Relaxed structures: P-3m1 HfS2(0001) on Fm-3m ThO2(111)

9 cells of HfS2(0001) on 7 of ThO2(111), with [2-1-10] along [2-31]; the film is strained by −4.0% and −4.0% in the plane and +3.8% along its normal. The learned potential PET-MAD placed the film on the substrate, for up to three pairs of terminations. DFT then relaxed up to 6 Å on each side of the interface, with the rest of the substrate held and the rest of the film rigid, and the same atoms of each slab alone.

The interface (36 Hf, 84 O, 72 S and 42 Th atoms), relaxed in r2SCAN+rVV10:
234
Lattice="-1.9762 10.2688 0 -7.9049 -6.8458 0 0 0 56" pbc="T T F"
O -5.933 -3.422 7.347
O -7.909 0.001 7.347
O -3.957 0.001 7.347
O -0.005 0.001 7.347
O -5.933 3.424 7.347
O -1.981 3.424 7.347
O -3.957 6.847 7.347
Th -7.908 -2.283 8.083
Th -3.955 -2.283 8.083
Th -5.931 1.14 8.083
Th -1.979 1.14 8.083
Th -7.908 4.563 8.083
Th -3.955 4.563 8.083
Th -1.979 7.986 8.083
O -7.906 -4.561 8.923
O -5.93 -1.138 8.923
O -1.977 -1.138 8.923
O -7.906 2.284 8.923
O -3.954 2.284 8.923
O -5.93 5.707 8.923
O -1.977 5.707 8.923
O -7.905 -2.282 10.434
O -3.952 -2.282 10.434
O -5.928 1.141 10.434
O -1.976 1.14 10.434
O -7.905 4.563 10.434
O -3.952 4.563 10.434
O -1.976 7.986 10.434
Th -7.907 -4.564 11.252
Th -5.931 -1.141 11.252
Th -1.978 -1.141 11.252
Th -7.907 2.282 11.252
Th -3.955 2.282 11.252
Th -5.931 5.705 11.252
Th -1.978 5.705 11.252
O -5.929 -3.423 12.068
O -7.905 0 12.068
O -3.952 0 12.068
O 0 0 12.068
O -5.929 3.423 12.068
O -1.976 3.423 12.068
O -3.952 6.846 12.068
O -7.905 -4.564 13.682
O -5.929 -1.141 13.682
O -1.976 -1.141 13.682
O -7.905 2.282 13.682
O -3.952 2.282 13.682
O -5.929 5.705 13.682
O -1.976 5.705 13.682
Th -5.929 -3.423 14.489
Th -7.905 0 14.489
Th -3.952 0 14.489
Th 0 0 14.489
Th -5.929 3.423 14.489
Th -1.976 3.423 14.489
Th -3.952 6.846 14.489
O -7.905 -2.282 15.296
O -3.952 -2.282 15.296
O -5.929 1.141 15.296
O -1.976 1.141 15.296
O -7.905 4.564 15.296
O -3.952 4.564 15.296
O -1.976 7.987 15.296
O -5.929 -3.423 16.909
O -7.905 0 16.909
O -3.952 0 16.909
O 0 0 16.909
O -5.929 3.423 16.909
O -1.976 3.423 16.909
O -3.952 6.846 16.909
Th -7.905 -2.282 17.716
Th -3.952 -2.282 17.716
Th -5.929 1.141 17.716
Th -1.976 1.141 17.716
Th -7.905 4.564 17.716
Th -3.952 4.564 17.716
Th -1.976 7.987 17.716
O -7.905 -4.564 18.523
O -5.929 -1.141 18.523
O -1.976 -1.141 18.523
O -7.905 2.282 18.523
O -3.952 2.282 18.523
O -5.929 5.705 18.523
O -1.976 5.705 18.523
O -7.905 -2.282 20.137
O -3.953 -2.282 20.137
O -5.929 1.141 20.137
O -1.976 1.141 20.137
O -7.905 4.564 20.138
O -3.952 4.564 20.137
O -1.977 7.988 20.137
Th -7.905 -4.562 20.942
Th -5.929 -1.14 20.944
Th -1.979 -1.142 20.943
Th -7.903 2.281 20.943
Th -3.951 2.281 20.943
Th -5.928 5.704 20.943
Th -1.976 5.707 20.943
O -5.929 -3.423 21.768
O -7.905 0.002 21.768
O -3.953 -0.001 21.768
O 0 0 21.768
O -5.927 3.422 21.768
O -1.975 3.424 21.768
O -3.954 6.845 21.767
O -7.909 -4.564 23.313
O -5.932 -1.144 23.314
O -1.97 -1.148 23.312
O -7.904 2.287 23.313
O -3.949 2.288 23.313
O -5.925 5.706 23.311
O -1.983 5.703 23.31
Th -5.931 -3.418 24.131
Th -7.904 0.004 24.139
Th -3.956 -0.006 24.141
Th -5.918 3.422 24.134
Th -1.979 3.429 24.129
Th -3.956 6.841 24.134
Th -1.977 10.265 24.119
O -7.919 -2.279 24.861
O -3.954 -2.281 24.863
O -5.921 1.143 24.861
O -1.982 1.125 24.86
O -7.902 4.578 24.861
O -3.955 4.567 24.868
O -1.962 7.98 24.863
S -6.806 -2.799 27.631
S -4.165 -0.49 27.607
S -7.488 0.647 27.612
S -4.838 2.933 27.608
S -2.199 5.209 27.602
S -5.494 6.337 27.608
S -2.863 8.645 27.639
S -1.526 1.792 27.658
S -8.139 4.063 27.671
Hf -4.828 -2.403 29.116
Hf -8.127 -1.263 29.117
Hf -2.198 -0.105 29.146
Hf -5.498 1.027 29.108
Hf -2.856 3.312 29.123
Hf -6.157 4.442 29.135
Hf -3.519 6.731 29.112
Hf -7.465 -4.684 29.166
Hf -8.798 2.165 29.151
S -5.473 -4.291 30.641
S -2.865 -2.022 30.623
S -6.147 -0.874 30.606
S -3.535 1.415 30.622
S -6.803 2.531 30.63
S -0.886 3.706 30.637
S -4.172 4.832 30.625
S -1.547 7.095 30.626
S -0.232 0.259 30.659
S -6.812 -2.776 33.576
S -4.178 -0.494 33.576
S -7.471 0.647 33.576
S -1.542 1.788 33.576
S -4.836 2.928 33.576
S -8.13 4.069 33.576
S -2.201 5.21 33.576
S -5.495 6.351 33.576
S -2.86 8.633 33.576
Hf -7.471 -4.678 35.08
Hf -4.836 -2.396 35.08
Hf -8.13 -1.255 35.08
Hf -2.201 -0.114 35.08
Hf -5.495 1.027 35.08
Hf -8.789 2.168 35.08
Hf -2.86 3.309 35.08
Hf -6.154 4.45 35.08
Hf -3.519 6.732 35.08
S -5.496 -4.297 36.584
S -2.861 -2.015 36.584
S -6.155 -0.874 36.584
S -0.226 0.267 36.584
S -3.52 1.408 36.584
S -6.814 2.549 36.584
S -0.885 3.689 36.584
S -4.179 4.83 36.584
S -1.544 7.112 36.584
S -6.812 -2.776 39.688
S -4.178 -0.494 39.688
S -7.471 0.647 39.688
S -1.542 1.788 39.688
S -4.836 2.928 39.688
S -8.13 4.069 39.688
S -2.201 5.21 39.688
S -5.495 6.351 39.688
S -2.86 8.633 39.688
Hf -7.471 -4.678 41.191
Hf -4.836 -2.396 41.191
Hf -8.13 -1.255 41.191
Hf -2.201 -0.114 41.191
Hf -5.495 1.027 41.191
Hf -8.789 2.168 41.191
Hf -2.86 3.309 41.191
Hf -6.154 4.45 41.191
Hf -3.519 6.732 41.191
S -5.496 -4.297 42.695
S -2.861 -2.015 42.695
S -6.155 -0.874 42.695
S -0.226 0.267 42.695
S -3.52 1.408 42.695
S -6.814 2.549 42.695
S -0.885 3.689 42.695
S -4.179 4.83 42.695
S -1.544 7.112 42.695
S -6.815 -2.773 45.731
S -4.181 -0.491 45.731
S -7.474 0.65 45.731
S -1.546 1.791 45.731
S -4.839 2.931 45.731
S -8.133 4.072 45.731
S -2.204 5.214 45.731
S -5.498 6.355 45.731
S -2.863 8.636 45.731
Hf -7.476 -4.681 47.23
Hf -4.841 -2.399 47.23
Hf -8.135 -1.258 47.23
Hf -2.206 -0.117 47.23
Hf -5.5 1.024 47.23
Hf -8.794 2.165 47.23
Hf -2.865 3.306 47.23
Hf -6.159 4.447 47.23
Hf -3.524 6.729 47.23
S -5.5 -4.297 48.734
S -2.865 -2.015 48.734
S -6.159 -0.874 48.734
S -0.23 0.267 48.734
S -3.524 1.408 48.734
S -6.817 2.549 48.734
S -0.889 3.69 48.734
S -4.183 4.831 48.734
S -1.548 7.113 48.734

The strained slab of P-3m1 HfS2(0001) alone (36 Hf and 72 S atoms), relaxed in r2SCAN+rVV10:
108
Lattice="-1.9762 10.2688 0 -7.9049 -6.8458 0 0 0 34.56" pbc="T T F"
S -6.824 -2.779 6.677
S -4.187 -0.496 6.678
S -7.478 0.645 6.678
S -1.552 1.786 6.677
S -4.848 2.927 6.677
S -8.14 4.068 6.678
S -2.211 5.209 6.678
S -5.505 6.349 6.678
S -2.871 8.632 6.679
Hf -7.477 -4.682 8.184
Hf -4.842 -2.399 8.178
Hf -8.136 -1.259 8.184
Hf -2.207 -0.117 8.184
Hf -5.501 1.023 8.182
Hf -8.793 2.165 8.179
Hf -2.866 3.304 8.18
Hf -6.159 4.447 8.183
Hf -3.524 6.728 8.183
S -5.504 -4.298 9.682
S -2.871 -2.016 9.681
S -6.164 -0.876 9.68
S -0.235 0.265 9.682
S -3.53 1.407 9.682
S -6.823 2.547 9.681
S -0.895 3.688 9.682
S -4.188 4.829 9.682
S -1.552 7.113 9.681
S -6.822 -2.78 12.726
S -4.188 -0.498 12.726
S -7.481 0.643 12.726
S -1.553 1.784 12.726
S -4.846 2.925 12.726
S -8.14 4.066 12.726
S -2.211 5.207 12.726
S -5.505 6.348 12.726
S -2.87 8.63 12.726
Hf -7.481 -4.681 14.229
Hf -4.846 -2.399 14.229
Hf -8.14 -1.258 14.229
Hf -2.211 -0.117 14.229
Hf -5.505 1.024 14.229
Hf -8.799 2.165 14.229
Hf -2.87 3.306 14.229
Hf -6.164 4.447 14.229
Hf -3.529 6.729 14.229
S -5.506 -4.301 15.733
S -2.871 -2.019 15.733
S -6.165 -0.878 15.733
S -0.236 0.263 15.733
S -3.53 1.404 15.733
S -6.824 2.545 15.733
S -0.895 3.686 15.733
S -4.189 4.827 15.733
S -1.554 7.109 15.733
S -6.822 -2.78 18.837
S -4.188 -0.498 18.837
S -7.481 0.643 18.837
S -1.553 1.784 18.837
S -4.846 2.925 18.837
S -8.14 4.066 18.837
S -2.211 5.207 18.837
S -5.505 6.348 18.837
S -2.87 8.63 18.837
Hf -7.481 -4.681 20.34
Hf -4.846 -2.399 20.34
Hf -8.14 -1.258 20.34
Hf -2.211 -0.117 20.34
Hf -5.505 1.024 20.34
Hf -8.799 2.165 20.34
Hf -2.87 3.306 20.34
Hf -6.164 4.447 20.34
Hf -3.529 6.729 20.34
S -5.506 -4.301 21.844
S -2.871 -2.019 21.844
S -6.165 -0.878 21.844
S -0.236 0.263 21.844
S -3.53 1.404 21.844
S -6.824 2.545 21.844
S -0.895 3.686 21.844
S -4.189 4.827 21.844
S -1.554 7.109 21.844
S -6.826 -2.777 24.88
S -4.191 -0.495 24.88
S -7.484 0.646 24.88
S -1.556 1.787 24.88
S -4.849 2.928 24.88
S -8.143 4.069 24.88
S -2.215 5.21 24.88
S -5.508 6.351 24.88
S -2.873 8.633 24.88
Hf -7.486 -4.684 26.379
Hf -4.851 -2.402 26.379
Hf -8.145 -1.261 26.379
Hf -2.216 -0.12 26.379
Hf -5.51 1.021 26.379
Hf -8.804 2.161 26.379
Hf -2.875 3.302 26.379
Hf -6.169 4.444 26.379
Hf -3.534 6.725 26.379
S -5.51 -4.3 27.883
S -2.875 -2.018 27.883
S -6.169 -0.877 27.883
S -0.24 0.264 27.883
S -3.534 1.405 27.883
S -6.827 2.546 27.883
S -0.899 3.687 27.883
S -4.193 4.828 27.883
S -1.558 7.11 27.883
